Relaxed crystal structures

BaPtSi3 (I4mm), relaxed in r2SCAN:
{"group": "I4mm", "cell": {"a": 4.424, "c": 10.08}, "sites": [["Ba", "2a", 0, 0, 0], ["Pt", "2a", 0, 0, 0.3513], ["Si", "2a", 0, 0, 0.6074], ["Si", "4b", 0, 0.5, 0.2444]]}

PtBeSi3 (R3m), relaxed in r2SCAN:
{"group": "R3m", "cell": {"a": 4.037, "c": 17.117}, "sites": [["Pt", "3a", 0, 0, 0], ["Si", "3a", 0, 0, 0.1438], ["Si", "3a", 0, 0, 0.8554], ["Si", "3a", 0, 0, 0.3073], ["Be", "3a", 0, 0, 0.6839]]}

PtBeSi3 (P3m1), relaxed in r2SCAN:
{"group": "P3m1", "cell": {"a": 3.974, "c": 6.259}, "sites": [["Pt", "1a", 0, 0, 0], ["Be", "1b", "1/3", "2/3", 0.013], ["Si", "1a", 0, 0, 0.3825], ["Si", "1c", "2/3", "1/3", 0.5064], ["Si", "1c", "2/3", "1/3", 0.8852]]}

PdBeSi3 (P3m1), relaxed in r2SCAN:
{"group": "P3m1", "cell": {"a": 3.978, "c": 6.227}, "sites": [["Pd", "1a", 0, 0, 0], ["Be", "1b", "1/3", "2/3", 0.0006], ["Si", "1a", 0, 0, 0.3863], ["Si", "1c", "2/3", "1/3", 0.5084], ["Si", "1c", "2/3", "1/3", 0.8888]]}

PdBeSi3 (P-4m2), relaxed in r2SCAN:
{"group": "P-4m2", "cell": {"a": 3.743, "c": 5.885}, "sites": [["Be", "1a", 0, 0, 0], ["Pd", "1b", 0.5, 0.5, 0], ["Si", "1c", 0.5, 0.5, 0.5], ["Si", "2g", 0, 0.5, 0.2614]]}

PtBeSi3 (Cm), relaxed in r2SCAN:
{"group": "Cm", "cell": {"a": 6.829, "b": 4.138, "c": 5.984, "beta": 112.86}, "sites": [["Pt", "2a", 0, 0, 0], ["Be", "2a", 0.692, 0, 0.0824], ["Si", "2a", 1.0678, 0, 0.4297], ["Si", "2a", 0.7704, 0, 0.5652], ["Si", "2a", 0.3057, 0, 0.9027]]}
